Relaxed structures: Y4SiSe3

One point defect at a time was put into Y4SiSe3: Si vacancy; Se vacancy (site 2 of 2); Si-on-Se antisite (site 2 of 2). The perfect cell has 32 atoms. Its lattice was held, and the atoms relaxed.

Y4SiSe3 (I4/mmm), relaxed in r2SCAN+SOC:
{"group": "I4/mmm", "cell": {"a": 5.778, "c": 11.638}, "sites": [["Se", "2b", 0, 0, 0.5], ["Se", "4d", 0, 0.5, 0.25], ["Si", "2a", 0, 0, 0], ["Y", "4c", 0, 0.5, 0], ["Y", "4e", 0, 0, 0.2399]]}

A neutral Si vacancy in Y4SiSe3 (I4/mmm), 32-atom cell, relaxed in r2SCAN:
{"group": "I4/mmm", "cell": {"a": 8.171, "c": 23.276}, "sites": [["Se", "4c", 0, 0.5, 0], ["Se", "4e", 0, 0, 0.2495], ["Se", "16m", 0.2486, 0.2486, 0.1242], ["Si", "2b", 0, 0, 0.5], ["Si", "4d", 0, 0.5, 0.25], ["Y", "4e", 0, 0, 0.1246], ["Y", "4e", 0, 0, 0.379], ["Y", "8f", 0.25, 0.25, 0.25], ["Y", "8g", 0, 0.5, 0.1296], ["Y", "8h", 0.2414, 0.2414, 0.5]]}

A neutral Si vacancy in Y4SiSe3 (I4/mmm), 32-atom cell, relaxed in PBEsol:
{"group": "I4/mmm", "cell": {"a": 8.068, "c": 22.942}, "sites": [["Se", "4c", 0, 0.5, 0], ["Se", "4e", 0, 0, 0.2498], ["Se", "16m", 0.2488, 0.2488, 0.1242], ["Si", "2b", 0, 0, 0.5], ["Si", "4d", 0, 0.5, 0.25], ["Y", "4e", 0, 0, 0.126], ["Y", "4e", 0, 0, 0.3775], ["Y", "8f", 0.25, 0.25, 0.25], ["Y", "8g", 0, 0.5, 0.1282], ["Y", "8h", 0.2426, 0.2426, 0.5]]}

A neutral Si vacancy in Y4SiSe3 (I4/mmm), 32-atom cell, relaxed in r2SCAN+SOC:
{"group": "I4/mmm", "cell": {"a": 8.171, "c": 23.277}, "sites": [["Se", "4c", 0, 0.5, 0], ["Se", "4e", 0, 0, 0.2495], ["Se", "16m", 0.2486, 0.2486, 0.1242], ["Si", "2b", 0, 0, 0.5], ["Si", "4d", 0, 0.5, 0.25], ["Y", "4e", 0, 0, 0.1246], ["Y", "4e", 0, 0, 0.379], ["Y", "8f", 0.25, 0.25, 0.25], ["Y", "8g", 0, 0.5, 0.1295], ["Y", "8h", 0.2414, 0.2414, 0.5]]}

A neutral Se vacancy (site 2 of 2) in Y4SiSe3 (I4/mmm), 32-atom cell, relaxed in r2SCAN:
{"group": "I-42m", "cell": {"a": 8.171, "c": 23.276}, "sites": [["Se", "2a", 0, 0, 0], ["Se", "4c", 0, 0.5, 0], ["Se", "4d", 0, 0.5, 0.25], ["Se", "4e", 0, 0, 0.2516], ["Se", "8i", 0.2499, 0.2499, 0.3744], ["Si", "8i", 0.2495, 0.2495, 0.6243], ["Y", "4e", 0, 0, 0.1255], ["Y", "4e", 0, 0, 0.3769], ["Y", "8h", 0, 0.5, 0.124], ["Y", "8i", 0.2494, 0.2494, 0.0034], ["Y", "8i", 0.2499, 0.2499, 0.2449]]}

A neutral Se vacancy (site 2 of 2) in Y4SiSe3 (I4/mmm), 32-atom cell, relaxed in PBEsol:
{"group": "I-42m", "cell": {"a": 8.068, "c": 22.942}, "sites": [["Se", "2a", 0, 0, 0], ["Se", "4c", 0, 0.5, 0], ["Se", "4d", 0, 0.5, 0.25], ["Se", "4e", 0, 0, 0.2518], ["Se", "8i", 0.2497, 0.2497, 0.3746], ["Si", "8i", 0.2496, 0.2496, 0.6244], ["Y", "4e", 0, 0, 0.126], ["Y", "4e", 0, 0, 0.3764], ["Y", "8h", 0, 0.5, 0.1241], ["Y", "8i", 0.2485, 0.2485, 0.0025], ["Y", "8i", 0.2499, 0.2499, 0.2464]]}

A neutral Se vacancy (site 2 of 2) in Y4SiSe3 (I4/mmm), 32-atom cell, relaxed in r2SCAN+SOC:
{"group": "I-42m", "cell": {"a": 8.171, "c": 23.277}, "sites": [["Se", "2a", 0, 0, 0], ["Se", "4c", 0, 0.5, 0], ["Se", "4d", 0, 0.5, 0.25], ["Se", "4e", 0, 0, 0.2516], ["Se", "8i", 0.2499, 0.2499, 0.3744], ["Si", "8i", 0.2495, 0.2495, 0.6243], ["Y", "4e", 0, 0, 0.1255], ["Y", "4e", 0, 0, 0.3769], ["Y", "8h", 0, 0.5, 0.1239], ["Y", "8i", 0.2493, 0.2493, 0.0034], ["Y", "8i", 0.2499, 0.2499, 0.2448]]}

A neutral Si-on-Se antisite (site 2 of 2) in Y4SiSe3 (I4/mmm), 32-atom cell, relaxed in r2SCAN:
{"group": "I-42m", "cell": {"a": 8.171, "c": 23.276}, "sites": [["Se", "2a", 0, 0, 0], ["Se", "4c", 0, 0.5, 0], ["Se", "4d", 0, 0.5, 0.25], ["Se", "4e", 0, 0, 0.2506], ["Se", "8i", 0.2489, 0.2489, 0.8737], ["Si", "2b", 0, 0, 0.5], ["Si", "8i", 0.2489, 0.2489, 0.1252], ["Y", "4e", 0, 0, 0.1243], ["Y", "4e", 0, 0, 0.3783], ["Y", "8h", 0, 0.5, 0.1246], ["Y", "8i", 0.2432, 0.2432, 0.5032], ["Y", "8i", 0.2499, 0.2499, 0.2447]]}

A neutral Si-on-Se antisite (site 2 of 2) in Y4SiSe3 (I4/mmm), 32-atom cell, relaxed in PBEsol:
{"group": "I-42m", "cell": {"a": 8.068, "c": 22.942}, "sites": [["Se", "2a", 0, 0, 0], ["Se", "4c", 0, 0.5, 0], ["Se", "4d", 0, 0.5, 0.25], ["Se", "4e", 0, 0, 0.2506], ["Se", "8i", 0.2492, 0.2492, 0.8738], ["Si", "2b", 0, 0, 0.5], ["Si", "8i", 0.2491, 0.2491, 0.1251], ["Y", "4e", 0, 0, 0.1245], ["Y", "4e", 0, 0, 0.3775], ["Y", "8h", 0, 0.5, 0.1246], ["Y", "8i", 0.2446, 0.2446, 0.5021], ["Y", "8i", 0.2498, 0.2498, 0.246]]}

A neutral Si-on-Se antisite (site 2 of 2) in Y4SiSe3 (I4/mmm), 32-atom cell, relaxed in r2SCAN+SOC:
{"group": "I-42m", "cell": {"a": 8.171, "c": 23.277}, "sites": [["Se", "2a", 0, 0, 0], ["Se", "4c", 0, 0.5, 0], ["Se", "4d", 0, 0.5, 0.25], ["Se", "4e", 0, 0, 0.2506], ["Se", "8i", 0.2489, 0.2489, 0.8737], ["Si", "2b", 0, 0, 0.5], ["Si", "8i", 0.2489, 0.2489, 0.1252], ["Y", "4e", 0, 0, 0.1243], ["Y", "4e", 0, 0, 0.3783], ["Y", "8h", 0, 0.5, 0.1246], ["Y", "8i", 0.2432, 0.2432, 0.5032], ["Y", "8i", 0.2499, 0.2499, 0.2447]]}
